Relaxed structures: amorphous SiO2/HfO2 with an oxide layer of 75% La and 25% Ce

Each slab has the added oxide between SiO2 below and HfO2 above. Learned potentials melted, quenched and relaxed it. DFT then relaxed only its middle, for up to 12 steps.

A slab (Ce2Hf24La6O109Si24), relaxed in r2SCAN:
165
Lattice="10.5 0 0 0 10.5 0 0 0 29" pbc="T T F"
O 8.869 8.301 5.024
O 10.175 5.834 5.145
O 0.759 0.532 5.281
O 0.396 3.266 5.327
O 6.502 7.397 5.271
O 6.655 10.052 5.274
O 6.299 2.237 5.41
O 8.28 4 5.425
O 0.887 8.255 5.586
Si 10.03 7.358 5.712
Si 7.415 8.677 5.668
Si 9.808 4.388 5.819
O 5.803 4.938 5.823
Si 6.811 3.659 6.017
Si 0.844 1.93 6.132
Si 6.358 0.833 6.255
Si 0.954 9.727 6.267
Si 6.037 6.415 6.466
O 2.39 1.992 6.695
O 2.43 9.941 6.935
O 4.859 0.7 6.971
O 4.779 7.23 7.108
O 7.738 0.859 7.154
O 10.222 1.77 7.331
O 9.678 7.114 7.275
O 7.6 8.695 7.31
O 10.159 9.803 7.289
Si 3.263 0.778 7.405
O 9.866 4.404 7.434
O 6.827 3.411 7.613
O 7.197 6.24 7.625
Si 9.21 0.554 7.801
Si 8.287 7.394 8.043
O 1.554 3.859 8.138
O 2.878 5.903 8.175
O 4.265 3.652 8.432
Si 3.914 7.117 8.451
Si 0.117 4.248 8.815
Si 2.889 4.417 8.799
Si 5.83 3.352 8.926
O 3.231 1.094 8.964
O 3.145 8.376 9.086
O 9.062 0.22 9.356
O 10.116 5.625 9.53
O 5.046 6.746 9.58
O 8.629 7.873 9.616
O 5.974 1.935 9.717
O 0.737 7.912 9.876
O 6.211 4.493 9.979
O 0.115 3.159 10.054
O 6.765 9.969 10.212
Si 8.342 9.624 10.301
O 2.43 4.395 10.395
Si 10.025 6.99 10.391
Si 2.151 8.505 10.394
Si 3.005 0.744 10.5
O 1.925 10.085 10.625
Si 5.641 5.801 10.75
Si 6.011 0.777 10.877
Si 1.396 3.275 11.081
O 4.434 0.34 11.167
O 2.333 1.965 11.303
O 6.919 6.29 11.634
O 9.043 9.46 11.67
O 4.394 5.628 11.786
O 2.668 7.91 11.782
O 10.007 6.714 11.921
O 6.685 1.112 12.303
O 1.006 3.713 12.554
O 6.151 8.493 12.704
O 5.416 3.584 12.756
La 1.564 6.047 12.807
Si 6.712 7.04 13.096
Si 4.71 4.929 13.271
La 4.03 9.355 13.675
La 8.105 9.693 13.781
Hf 6.001 2.179 14.042
O 5.641 6.115 13.95
O 3.309 4.812 14.065
O 4.313 1.281 14.188
O 7.881 7.237 14.209
La 2.037 2.238 14.38
O 2.066 10.311 14.451
O 0.861 6.048 14.957
O 9.87 9.018 15.088
O 5.912 9.362 15.128
O 7.465 1.115 15.217
O 6.026 3.769 15.236
O 3.718 7.546 15.384
O 0.084 1.456 15.474
Hf 0.904 9.902 16.031
La 9.517 7.008 16.134
Ce 2.536 5.983 16.289
O 2.55 3.379 16.433
Ce 5.81 7.45 16.416
Hf 6.309 0.123 16.694
O 5.288 1.813 16.921
Hf 9.216 1.724 16.951
O 1.127 8.061 16.965
Hf 6.241 3.909 17.123
O 4.75 5.645 17.114
O 7.512 8.814 17.117
O 8.105 3.312 17.195
O 7.439 5.813 17.286
O 2.188 0.559 17.38
O 4.829 9.438 17.51
O 10.138 10.395 17.614
Hf 3.434 2.216 17.696
O 0.916 5.439 17.809
O 7.74 0.725 17.997
O 10.398 2.336 18.493
O 4.617 3.65 18.481
O 3.337 7.239 18.795
O 9.082 7.574 18.852
Hf 8.242 9.509 18.955
Hf 1.051 0.653 19.121
O 5.897 7.209 19.072
Hf 0.902 3.999 19.168
O 2.242 2.333 19.336
Hf 4.498 5.546 19.28
Hf 7.934 5.958 19.287
Hf 4.555 8.819 19.329
La 1.052 7.585 19.36
O 6.379 4.801 19.824
O 9.659 4.873 19.811
O 2.623 9.737 19.782
O 6.369 9.702 19.82
O 2.624 4.912 19.875
O 10.01 9.891 19.919
O 1.001 0.875 21.473
O 4.505 0.87 21.472
O 8.009 0.874 21.476
O 1.005 6.126 21.485
O 4.507 6.121 21.481
O 8.012 6.123 21.48
O 1.008 3.598 21.68
O 4.505 3.594 21.67
O 8.01 3.597 21.675
O 1.009 8.845 21.672
O 4.51 8.844 21.666
O 8.013 8.846 21.67
Hf 2.758 4.712 21.968
Hf 6.257 4.712 21.961
Hf 9.759 4.715 21.969
Hf 2.759 9.961 21.952
Hf 6.261 9.961 21.955
Hf 9.76 9.965 21.958
Hf 1.006 2.123 23.062
Hf 4.505 2.123 23.058
Hf 8.007 2.126 23.062
Hf 1.01 7.379 23.067
Hf 4.511 7.377 23.062
Hf 8.012 7.377 23.063
O 2.755 0.83 23.423
O 6.256 0.83 23.428
O 9.757 0.832 23.433
O 2.759 6.084 23.439
O 6.262 6.081 23.433
O 9.759 6.085 23.442
O 2.759 3.272 23.495
O 6.254 3.272 23.485
O 9.757 3.274 23.494
O 2.762 8.526 23.486
O 6.261 8.524 23.484
O 9.761 8.528 23.49

A slab (Ce2Hf24La6O109Si24), relaxed in r2SCAN:
165
Lattice="10.5 0 0 0 10.5 0 0 0 29" pbc="T T F"
O 4.819 0.511 5.002
O 2.461 5.691 5.165
O 5.513 8.206 5.154
O 10.147 10.12 5.242
O 2.208 0.648 5.33
O 5.112 5.533 5.342
O 7.657 6.452 5.307
O 1.726 8.403 5.269
O 7.354 10.024 5.27
O 3.628 3.132 5.356
O 10.402 6.494 5.536
Si 5.764 9.775 5.597
Si 3.611 1.467 5.678
Si 6.106 6.777 5.746
Si 1.202 9.896 5.748
Si 3.704 4.766 5.768
Si 1.471 6.856 5.803
Si 8.765 9.824 6.086
Si 8.962 6.721 6.278
O 8.879 8.307 6.683
O 5.441 9.821 7.204
O 8.666 0.412 7.276
O 3.866 1.414 7.279
O 8.414 3.063 7.424
O 3.632 4.993 7.389
O 1.766 6.825 7.412
O 6.324 6.992 7.351
O 1.096 9.805 7.353
O 8.94 5.704 7.557
Si 5.03 0.634 8.096
O 6.371 1.542 8.146
Si 7.987 1.631 8.073
Si 3.048 6.274 8.234
Si 8.961 4.293 8.354
O 4.09 7.516 8.432
O 0.726 1.552 8.553
O 0.04 3.918 8.714
Si 5.626 7.193 8.787
Si 0.93 10.48 8.759
O 10.067 9.778 9.219
O 4.604 0.173 9.555
Si 0.785 2.786 9.598
O 5.713 5.775 9.605
O 8.409 1.536 9.672
O 8.022 4.428 9.682
O 2.648 5.807 9.722
O 6.175 8.341 9.759
O 2.061 10.252 9.889
O 2.267 3 10.13
Si 6.576 4.63 10.395
O 5.601 3.364 10.573
Si 3.504 10.162 10.62
O 8.471 8.353 10.706
Si 9.834 9.166 10.656
O 10.464 2.397 10.993
O 0.545 8.222 11.05
Si 9.087 1.521 11.145
O 3.735 8.616 11.12
Si 6.946 8.699 11.135
Ce 3.426 4.463 11.178
O 9.679 0.02 11.608
O 6.768 10.161 11.76
O 3.627 0.592 11.912
O 6.755 5.15 11.936
O 1.258 5.098 12.308
O 8.198 2.037 12.388
O 6.721 7.7 12.412
La 5.699 1.821 12.497
O 4.495 6.487 12.5
Hf 0.577 7.027 12.584
Si 3.772 7.977 12.599
O 3.755 3.2 12.724
Si 6.117 6.281 12.922
La 1.758 1.512 13.168
O 2.285 7.802 13.235
O 9.496 7.779 13.385
O 9.568 4.322 13.518
O 4.561 8.886 13.652
Si 0.67 4.565 13.787
La 8.379 9.809 13.872
O 10.145 1.262 14.257
O 1.46 3.372 14.434
O 6.375 5.901 14.442
Hf 8.775 2.735 14.477
O 0.633 5.999 14.582
O 2.648 0.02 14.687
O 6.748 2.66 14.652
O 5.278 0.524 14.869
Si 4.105 9.897 14.862
O 3.357 5.799 15.172
La 8.604 6.598 15.326
O 7.682 8.535 15.414
Ce 2.234 7.31 15.716
O 8.3 0.972 15.816
O 0.156 8.146 16.013
O 9.279 3.887 16.218
O 4.148 8.927 16.168
Hf 6.466 1.325 16.287
La 4.908 4.917 16.569
La 10.36 0.948 17.094
O 6.119 2.932 17.434
O 6.39 6.516 17.486
O 6.285 10.11 17.549
O 1.168 6.193 17.58
O 3.727 6.804 17.628
O 1.421 9.703 17.623
O 0.94 2.968 17.681
Hf 10.251 4.606 17.839
Hf 5.232 8.286 17.782
O 9.136 6.578 17.936
Hf 0.032 8.133 17.983
O 9.234 9.512 18.436
O 8.415 1.48 18.457
O 3.433 1.292 18.633
O 3.448 4.426 18.68
O 8.681 4.37 19.053
Hf 2.493 6.168 19.141
Hf 7.505 6.225 19.142
Hf 2.301 2.814 19.164
Hf 7.192 2.923 19.171
O 4.021 8.801 19.21
Hf 2.53 10.124 19.203
Hf 7.512 10.191 19.159
O 6.694 8.182 19.506
O 1.243 8.008 19.639
O 1.068 1.133 19.704
O 1.034 4.697 19.67
O 6.244 4.736 19.684
O 6.275 1.207 19.786
O 2.29 2.92 21.304
O 7.543 2.92 21.322
O 2.286 6.419 21.303
O 7.538 6.424 21.321
O 2.292 9.933 21.305
O 7.547 9.93 21.322
O 5.017 2.922 21.514
O 10.261 2.92 21.508
O 5.013 6.424 21.508
O 10.258 6.419 21.505
O 5.018 9.925 21.513
O 10.264 9.922 21.51
Hf 0.878 1.172 21.79
Hf 6.133 1.173 21.807
Hf 0.874 4.67 21.788
Hf 6.128 4.673 21.804
Hf 0.873 8.171 21.786
Hf 6.128 8.173 21.805
Hf 3.538 2.922 22.895
Hf 8.795 2.918 22.905
Hf 3.536 6.422 22.892
Hf 8.792 6.418 22.904
Hf 3.54 9.925 22.893
Hf 8.797 9.92 22.905
O 2.247 1.177 23.266
O 4.687 1.172 23.327
O 7.501 1.172 23.284
O 9.944 1.169 23.325
O 2.243 4.673 23.261
O 4.683 4.675 23.322
O 7.497 4.671 23.278
O 9.94 4.669 23.323
O 2.244 8.174 23.256
O 4.683 8.172 23.323
O 7.498 8.173 23.278
O 9.94 8.166 23.32

A slab (Ce2Hf24La6O109Si24), relaxed in r2SCAN:
165
Lattice="10.5 0 0 0 10.5 0 0 0 29" pbc="T T F"
O 3.032 5.545 5.022
O 3.666 2.724 5.098
O 1.016 7.548 5.056
O 10.329 9.98 5.247
O 8.821 7.913 5.323
O 6.169 8.656 5.447
O 4.324 0.111 5.483
O 1.853 0.997 5.63
O 9.912 2.078 5.743
O 6.963 6.157 5.687
Si 2.386 6.914 5.704
O 3.54 8.05 5.684
Si 10.304 8.427 5.725
Si 3.625 4.202 5.788
Si 3.38 1.358 5.95
Si 7.364 7.682 5.99
Si 4.714 9.126 6.028
Si 0.332 0.782 6.065
O 7.902 3.769 6.175
O 5.187 4.408 6.155
O 10.488 4.592 6.467
Si 6.7 4.818 6.533
Si 9.413 3.357 6.61
O 2.556 3.998 7.011
O 1.871 6.428 7.187
Si 1.29 4.928 7.423
O 10.494 8.426 7.355
O 3.558 1.579 7.557
O 7.48 7.823 7.59
O 4.841 9.188 7.629
O 0.295 0.471 7.669
O 6.757 5.049 8.144
O 9.469 2.91 8.171
Si 10.331 9.633 8.444
O 4.723 3.605 8.771
Si 4.233 2.097 8.933
O 8.79 9.727 8.942
O 0.884 4.63 8.961
Si 7.782 8.443 9.035
Si 5.155 9.792 9.095
O 5.351 0.906 9.195
Si 5.522 4.934 9.296
O 4.404 6.105 9.382
Si 10.102 3.675 9.468
O 6.436 9.028 9.687
O 0.804 9.21 9.652
O 8.486 7.266 9.835
La 2.383 7.132 10.023
O 3.861 9.373 9.999
O 3.209 2.106 10.188
O 9.112 4.732 10.194
O 10.469 2.554 10.55
O 6.211 4.536 10.702
Si 9.23 6.255 10.843
O 0.236 6.728 11.08
Si 3.607 9.561 11.62
Si 3.006 1.85 11.773
O 2.539 0.272 11.881
La 10.351 9.426 11.932
O 2.917 8.189 12.041
O 8.251 6.098 12.144
Si 0.239 2.502 12.198
Ce 7.508 3.729 12.229
O 1.856 2.823 12.357
O 8.275 8.668 12.401
O 4.987 9.983 12.356
O 10.466 1.041 12.745
O 4.34 1.993 12.655
O 6.868 1.616 12.759
O 9.887 3.642 12.931
Si 5.48 0.885 13.158
Si 7.745 7.375 13.163
O 6.26 7.198 13.694
O 7.224 4.155 14.091
O 0.272 8.756 14.056
O 8.672 7.013 14.502
O 5.47 0.475 14.698
La 4.315 8.434 14.872
Si 10.085 7.677 15.065
La 0.352 4.28 15.273
O 0.558 6.435 15.313
O 9.037 1.076 15.359
O 4.347 5.954 15.378
Ce 7.329 2.043 15.556
La 0.521 0.044 15.789
La 6.755 5.797 15.903
O 2.409 9.154 16.214
O 5.961 3.418 16.324
O 8.99 3.741 16.281
O 9.635 8.612 16.308
O 5.738 8.048 16.431
O 2.497 4.279 16.471
Si 3.566 5.49 16.685
O 3.173 6.791 17.601
O 0.629 2.08 17.737
O 4.501 4.874 17.925
O 7.526 2.074 17.979
O 7.689 7.281 18.017
O 3.988 2.207 18.14
O 0.535 9.922 18.075
O 7.638 9.878 18.098
O 0.459 4.591 18.166
O 7.481 4.652 18.176
O 0.552 7.4 18.173
Hf 2.248 8.599 18.202
O 4.166 9.639 18.246
Hf 9.242 3.403 18.323
Hf 6.022 8.665 18.292
Hf 2.189 3.226 18.359
Hf 5.813 3.268 18.41
Hf 9.333 8.503 18.403
Hf 0.55 0.712 19.63
Hf 4.05 0.67 19.61
Hf 7.586 0.713 19.627
Hf 0.576 6.021 19.633
O 5.675 7.117 19.569
O 9.355 1.869 19.721
Hf 3.986 6.004 19.661
Hf 7.546 5.981 19.657
O 5.82 1.794 19.841
O 2.223 1.839 19.863
O 2.391 4.554 19.942
O 9.301 7.091 19.926
O 2.367 7.155 19.935
O 2.274 9.836 20.003
O 5.761 4.567 20.104
O 9.232 4.576 20.063
O 5.912 9.832 20.092
O 9.335 9.821 20.069
O 0.556 0.459 21.737
O 4.064 0.46 21.732
O 7.566 0.455 21.741
O 0.553 5.706 21.737
O 4.062 5.705 21.733
O 7.558 5.705 21.737
O 0.557 3.181 21.926
O 4.06 3.184 21.927
O 7.557 3.177 21.926
O 0.561 8.434 21.929
O 4.065 8.435 21.917
O 7.567 8.43 21.929
Hf 2.307 4.302 22.219
Hf 5.811 4.302 22.221
Hf 9.306 4.3 22.219
Hf 2.314 9.553 22.215
Hf 5.817 9.553 22.215
Hf 9.314 9.553 22.226
Hf 0.559 1.717 23.318
Hf 4.061 1.718 23.316
Hf 7.559 1.716 23.322
Hf 0.558 6.967 23.318
Hf 4.061 6.97 23.311
Hf 7.56 6.965 23.319
O 2.315 0.429 23.683
O 5.811 0.429 23.685
O 9.314 0.428 23.698
O 2.308 2.87 23.746
O 9.307 2.869 23.747
O 2.309 5.681 23.683
O 5.811 5.68 23.689
O 9.308 5.676 23.689
O 2.314 8.12 23.74
O 5.809 8.121 23.741
O 5.809 2.871 23.75
O 9.311 8.118 23.754

A slab (Ce2Hf24La6O109Si24), relaxed in r2SCAN:
165
Lattice="10.5 0 0 0 10.5 0 0 0 30" pbc="T T F"
O 9.397 2.346 5.4
O 0.727 4.237 5.433
O 8.346 4.826 5.407
Si 9.644 3.925 5.801
O 1.41 1.772 5.869
O 10.32 10.194 5.891
O 6.551 6.678 6.013
O 3.377 3.662 6.077
Si 10.37 1.303 6.186
Si 1.814 3.294 6.28
O 2.364 9.515 6.394
Si 7.235 5.285 6.523
O 4.699 8.564 6.619
O 6.019 4.172 6.668
Si 0.819 9.331 6.845
O 4.219 6.012 6.938
Si 5.361 7.169 7.005
Si 4.443 4.417 7.061
O 0.429 7.787 7.174
O 9.6 4.135 7.388
Si 3.451 9.07 7.523
O 9.992 1.498 7.767
O 1.483 3.366 7.878
O 7.773 5.666 8.033
O 0.869 9.965 8.345
O 2.749 7.837 8.36
Si 0.24 4.218 8.507
Si 1.226 7.245 8.522
O 5.928 7.349 8.533
O 4.053 10.207 8.526
O 4.112 3.984 8.585
O 0.948 5.666 8.618
Si 10.428 0.563 9.021
Si 7.343 6.809 9.131
O 8.212 8.205 9.163
O 6.527 10.352 9.324
Si 4.981 0.187 9.701
O 4.738 1.765 9.696
O 9.106 0.094 9.801
O 0.756 7.877 9.947
Si 7.83 9.606 9.893
O 0.912 1.268 10.048
Si 4.133 3.208 10.024
O 10.454 3.688 9.988
O 2.604 3.181 10.617
Si 1.056 2.722 10.721
O 7.379 6.224 10.659
O 4.458 9.904 11.02
O 5.025 3.709 11.304
Si 0.428 7.974 11.525
O 7.595 9.409 11.467
O 9.591 7.099 11.686
Si 8.216 6.415 12.078
O 0.596 2.5 12.226
O 0.206 9.458 12.175
O 5.53 1.284 12.283
O 1.638 7.323 12.412
Si 4.683 10.438 12.542
Si 5.574 2.87 12.633
O 7.181 3.016 12.799
O 8.554 5.106 12.928
Ce 9.637 0.947 12.993
Si 7.186 9.018 12.982
O 7.406 7.407 13.129
O 5.635 9.35 13.291
O 3.351 0.228 13.368
O 1.954 4.809 13.445
Si 1.887 6.339 13.774
La 2.403 2.648 13.855
Si 8.081 3.853 13.879
O 8.122 9.963 13.902
O 4.721 3.139 13.96
La 1.755 9.239 14.248
O 9.281 2.826 14.284
O 0.555 0.792 14.357
O 3.207 7.072 14.419
O 0.646 6.824 14.735
O 7.311 4.335 15.178
O 2.339 2.864 16.109
La 7.513 6.438 16.193
O 5.858 8.238 16.183
O 9.181 8.24 16.365
O 1.935 8.655 16.416
La 7.528 10.111 16.356
Ce 3.943 7.388 16.572
La 0.013 2.979 16.723
Hf 0.389 7.28 16.733
La 4.653 3.174 16.756
O 5.763 1.017 17.067
O 9.28 0.985 17.106
O 9.581 5.626 17.135
O 5.445 5.661 17.126
O 2.206 6.103 17.233
O 7.505 9.909 18.744
O 0.172 2.243 18.849
O 4.361 2.251 18.829
O 7.489 4.65 18.921
O 7.49 7.138 18.862
O 4.061 7.336 18.922
O 0.388 7.362 18.872
O 3.974 4.737 19.012
Hf 5.742 0.73 19.116
Hf 9.268 0.715 19.149
O 7.506 1.903 19.092
O 0.531 4.766 19.068
Hf 5.766 5.818 19.239
Hf 9.22 5.793 19.243
Hf 2.263 5.8 19.279
O 0.837 10.261 19.292
O 3.65 10.261 19.268
Si 2.249 0.21 19.983
Hf 7.499 8.509 20.366
Hf 0.451 3.283 20.521
Hf 4.058 3.27 20.508
Hf 7.494 3.251 20.53
Hf 0.442 8.504 20.546
O 5.764 9.607 20.516
O 9.231 9.6 20.541
Hf 4.056 8.519 20.556
O 5.762 4.393 20.746
O 2.257 1.654 20.765
O 2.264 4.247 20.771
O 9.224 4.381 20.752
O 2.224 7.059 20.893
O 5.742 7.1 20.918
O 9.262 7.089 20.912
O 5.716 1.822 20.963
O 9.29 1.823 20.968
O 2.251 9.536 21.133
O 0.494 2.93 22.609
O 4 2.926 22.607
O 7.5 2.928 22.608
O 0.493 8.182 22.622
O 3.999 8.178 22.619
O 7.501 8.18 22.621
O 0.501 0.402 22.808
O 4.002 0.4 22.805
O 7.503 0.4 22.808
O 0.502 5.655 22.815
O 4.002 5.653 22.811
O 7.504 5.653 22.813
Hf 2.252 1.516 23.09
Hf 5.753 1.515 23.09
Hf 9.251 1.518 23.093
Hf 2.252 6.768 23.105
Hf 5.754 6.767 23.104
Hf 9.252 6.771 23.108
Hf 0.502 4.179 24.197
Hf 4.002 4.178 24.193
Hf 7.503 4.177 24.196
Hf 0.501 9.435 24.203
Hf 4.002 9.433 24.2
Hf 7.502 9.433 24.202
O 2.253 0.08 24.621
O 5.751 0.08 24.622
O 9.252 0.082 24.624
O 2.251 2.885 24.561
O 5.752 2.884 24.562
O 9.25 2.885 24.568
O 2.256 5.325 24.627
O 5.752 5.324 24.626
O 9.254 5.326 24.628
O 2.249 8.139 24.575
O 5.751 8.138 24.576
O 9.249 8.139 24.583

A slab (Ce2Hf24La6O109Si24), relaxed in r2SCAN:
165
Lattice="10.5 0 0 0 10.5 0 0 0 30" pbc="T T F"
O 6.332 1.3 5.448
O 9.19 0.723 5.469
O 3.861 0.31 5.612
O 1.359 10.039 5.695
O 3.289 8.157 5.875
O 3.444 5.372 6.028
Si 7.74 1.018 6.222
Si 10.483 0.13 6.34
Si 4.929 1.329 6.302
Si 2.856 9.693 6.257
O 4.402 2.863 6.382
Si 3.821 6.833 6.654
O 5.456 6.79 6.671
O 7.414 4.981 6.941
O 1.947 3.514 7.027
Si 3.469 4.04 6.977
O 8.003 7.577 7.037
O 7.447 10.14 7.004
O 0.426 1.409 7.21
O 7.867 2.301 7.209
O 9.841 3.925 7.175
O 9.927 9.384 7.213
Si 6.879 6.454 7.366
Si 0.567 2.962 7.601
Si 8.284 3.799 7.637
Si 8.409 9.022 7.642
O 5.157 0.792 7.835
O 3.045 9.826 7.888
O 3.082 6.84 8.132
O 3.98 4.497 8.482
O 5.314 8.679 8.655
Si 4.472 10.071 8.661
O 6.716 6.516 8.985
O 0.556 2.949 9.219
O 8.104 3.951 9.229
O 8.279 9.181 9.234
Si 3.337 5.736 9.29
Si 5.646 7.473 9.802
O 2.067 5.069 10.06
O 4.386 0.183 10.167
O 2.932 2.546 10.181
O 4.389 6.482 10.233
Si 1.615 3.517 10.3
O 0.045 9.557 10.611
Si 9.012 9.006 10.658
Si 8.066 4.229 10.809
Si 3.463 1.269 10.992
O 9.468 4.985 11.231
O 9.023 7.503 11.241
O 6.025 8.08 11.23
O 2.271 0.225 11.362
O 6.849 5.085 11.393
O 8.006 2.757 11.55
O 8.278 9.942 11.741
O 1.024 3.365 11.786
Si 0.84 10.215 11.856
Si 9.707 6.316 12.132
O 4.218 1.594 12.358
O 0.794 6.609 12.364
O 0.06 0.981 12.481
O 3.292 7.775 12.741
La 4.637 9.64 12.901
Si 0.43 2.481 12.995
La 6.451 6.455 13.035
O 1.092 9.146 13.039
Si 7.968 2.577 13.154
Si 1.762 7.655 13.182
Si 7.957 9.911 13.31
O 8.952 6.222 13.574
O 6.702 8.96 13.605
O 7.76 1.001 13.667
O 9.508 2.981 13.652
O 6.836 3.31 13.999
O 1.529 2.489 14.156
O 9.131 9.408 14.322
La 4.217 3.027 14.425
O 4.678 5.703 14.563
O 1.701 7.179 14.748
O 5.084 0.817 14.814
O 4.078 8.671 15.466
La 10.303 5.901 15.715
Hf 3.537 6.725 15.712
Si 8.8 9.34 15.91
La 7.133 1.628 16.149
O 3.122 1.926 16.209
O 2.174 5.102 16.172
Hf 4.036 0.059 16.321
La 0.852 1.686 16.26
O 7.29 9.707 16.334
O 5.726 3.457 16.392
O 9.659 3.837 16.626
O 9.385 8.007 16.624
O 9.636 0.024 16.732
O 2.15 10.159 17.051
O 5.389 0.541 17.665
O 4.152 6.103 17.693
Ce 5.98 4.52 18.111
Ce 2.44 4.503 18.192
O 7.692 2.816 18.401
O 0.449 5.513 18.352
O 7.952 5.493 18.361
O 0.786 2.81 18.456
O 4.199 3.267 18.619
Hf 9.439 4.096 18.616
O 0.754 8.077 18.572
O 7.631 8.133 18.648
Hf 9.462 9.167 18.556
O 4.195 8.734 18.666
Hf 2.194 9.492 18.905
Hf 6.186 9.594 18.906
O 8.057 0.095 19.163
O 0.347 0.016 19.359
O 2.752 0.685 19.832
O 2.548 5.873 19.968
O 5.846 5.886 19.954
Hf 4.212 7.127 19.993
Hf 0.926 1.76 20.142
Hf 7.558 1.777 20.128
Hf 4.278 1.984 20.133
Hf 0.644 6.74 20.103
Hf 7.743 6.745 20.086
O 5.81 0.591 20.239
O 9.485 2.721 20.427
O 9.459 5.572 20.377
O 9.475 8.188 20.479
O 2.472 3.062 20.621
O 6.028 3.106 20.578
O 2.45 8.302 20.613
O 5.946 8.337 20.589
O 0.727 1.867 22.219
O 4.223 1.868 22.221
O 7.726 1.867 22.22
O 0.727 7.118 22.224
O 4.224 7.117 22.225
O 7.723 7.119 22.224
O 0.724 4.389 22.412
O 4.225 4.39 22.417
O 7.725 4.39 22.415
O 0.725 9.639 22.415
O 4.228 9.642 22.414
O 7.724 9.639 22.418
Hf 2.474 3.272 22.705
Hf 5.974 3.272 22.705
Hf 9.475 3.271 22.705
Hf 2.476 8.522 22.708
Hf 5.974 8.521 22.711
Hf 9.475 8.521 22.709
Hf 0.726 0.606 23.801
Hf 4.226 0.606 23.802
Hf 7.726 0.605 23.803
Hf 0.725 5.855 23.803
Hf 4.224 5.856 23.806
Hf 7.725 5.856 23.804
O 2.474 1.896 24.177
O 5.976 1.89 24.172
O 9.475 1.891 24.173
O 2.472 4.704 24.232
O 5.976 4.7 24.234
O 9.475 4.702 24.232
O 2.475 7.146 24.18
O 5.972 7.141 24.18
O 9.475 7.142 24.178
O 5.974 9.95 24.239
O 2.476 9.956 24.23
O 9.476 9.952 24.235

A slab (Ce2Hf24La6O109Si24), relaxed in r2SCAN:
165
Lattice="10.5 0 0 0 10.5 0 0 0 30" pbc="T T F"
O 3.067 4.83 5.492
O 5.625 4.54 5.612
O 4.667 7.1 5.561
O 2.52 8.545 5.688
O 5.421 1.825 5.873
O 1.335 2.779 5.902
O 0.708 10.421 5.945
Si 4.436 5.567 6.006
O 0.04 7.7 6.022
O 4.965 9.688 6.005
O 9.241 5.176 6.133
Si 4.02 8.399 6.297
O 3.071 0.876 6.394
O 7.597 3.036 6.371
Si 1.106 8.886 6.405
Si 1.522 1.25 6.508
Si 5.995 3.208 6.477
Si 2.011 4.146 6.534
Si 4.64 0.647 6.639
Si 10.241 6.297 6.8
O 1.077 5.396 6.988
Si 8.636 4.002 7.102
O 4.352 5.691 7.627
O 9.753 3.099 7.843
O 2.792 3.655 7.888
O 3.855 8.33 7.926
O 5.402 3.393 8.001
O 1.316 8.785 8.032
O 1.115 1.322 8.053
O 5.012 0.699 8.223
O 9.558 6.74 8.22
O 7.817 4.798 8.258
Si 4.153 4.334 8.486
Si 10.461 2.067 8.861
Si 2.661 8.774 8.949
Si 8.626 5.834 9.188
O 9.414 1.014 9.45
Si 4.911 10.441 9.68
O 7.481 6.888 9.8
O 5.955 9.144 9.777
O 3.318 10.026 9.75
O 0.674 2.937 10.013
O 4.183 4.193 10.09
O 2.296 7.72 10.108
O 4.767 6.825 10.248
O 9.505 5.097 10.271
Si 6.178 7.63 10.395
O 5.226 0.776 11.05
Si 3.358 7.006 11.074
La 9.225 10.359 11.272
O 2.639 5.634 11.516
Si 0.935 2.811 11.594
Si 3.519 4.239 11.584
O 2.547 2.967 11.83
Si 9.715 5.253 11.876
O 6.391 7.742 12.02
O 0.408 1.382 12.122
O 10.337 6.75 12.051
O 0.261 4.093 12.348
O 3.752 7.861 12.393
O 7.424 0.545 12.555
Si 5.785 0.636 12.618
O 8.312 5.084 12.57
O 4.448 4.51 12.853
O 10.497 9.292 12.882
Si 5.21 8.126 13.116
Si 0.054 7.737 13.325
O 5.287 9.717 13.315
O 5.353 1.752 13.689
La 6.564 4.884 13.876
O 1.43 7.467 14.063
La 1.489 0.372 14.194
O 9.269 7.513 14.296
O 5.263 7.145 14.379
La 2.886 5.945 14.68
La 8.094 1.059 14.93
O 10.355 1.619 14.96
O 7.669 3.262 15.036
O 2.343 2.561 15.103
O 10.18 5.273 15.561
Si 9.184 6.54 15.601
O 3.344 0.117 15.681
Ce 4.256 2.126 15.802
O 7.648 6.075 15.803
O 5.381 4.218 16.208
Ce 0.423 3.279 16.335
O 3.286 7.402 16.417
O 1.029 9.376 16.383
O 6.245 1.419 16.607
O 2.325 4.767 16.635
O 8.998 10.19 16.699
O 9.578 7.549 16.856
O 8.952 2.383 17
Hf 7.108 3.375 16.974
La 5.81 6.858 17.148
Si 10.116 9.091 17.108
Hf 3.052 9.202 17.095
O 5.005 9.339 17.593
O 4.239 1.852 18.35
O 0.524 1.933 18.37
O 0.243 4.548 18.351
O 7.611 4.747 18.38
Hf 2.197 5.673 18.359
Hf 9.138 0.998 18.517
O 7.591 7.373 18.628
Hf 5.816 0.49 18.734
O 4.024 6.552 18.727
O 0.627 6.966 18.727
O 10.264 9.507 18.72
O 7.289 2.16 18.756
Hf 9.216 5.928 18.964
O 2.525 9.071 19.124
O 7.677 10.165 19.153
O 2.462 4.172 19.621
Hf 0.588 3.084 19.992
Hf 3.997 2.825 20.098
O 5.556 4.114 20.119
Hf 0.756 8.35 20.118
O 5.466 9.43 20.071
Hf 4.075 7.944 20.153
Hf 7.307 8.455 20.234
Hf 7.367 3.473 20.299
O 9.228 4.441 20.336
O 9.369 1.776 20.439
O 9.303 7.381 20.533
O 5.661 1.556 20.573
O 2.192 1.884 20.617
O 5.84 7.041 20.633
O 2.256 7.057 20.644
O 0.504 5.196 22.171
O 4.001 5.194 22.172
O 7.501 5.195 22.17
O 0.503 10.446 22.169
O 4.001 10.444 22.17
O 7.503 10.445 22.167
O 0.504 2.473 22.363
O 4.003 2.472 22.364
O 7.502 2.472 22.363
O 0.504 7.723 22.364
O 4.003 7.721 22.367
O 7.504 7.722 22.363
Hf 2.252 1.359 22.654
Hf 5.752 1.359 22.653
Hf 9.253 1.36 22.652
Hf 2.252 6.608 22.656
Hf 5.753 6.608 22.655
Hf 9.254 6.609 22.654
Hf 0.504 3.944 23.753
Hf 4.003 3.944 23.755
Hf 7.503 3.944 23.754
Hf 0.503 9.196 23.754
Hf 4.004 9.194 23.754
Hf 7.504 9.195 23.751
O 2.25 5.239 24.13
O 5.752 5.24 24.13
O 9.253 5.238 24.127
O 2.251 10.49 24.128
O 5.754 10.49 24.127
O 9.251 10.489 24.125
O 2.254 2.797 24.178
O 5.753 2.799 24.178
O 9.252 2.797 24.177
O 2.253 8.048 24.18
O 5.754 8.05 24.177
O 9.253 8.048 24.179
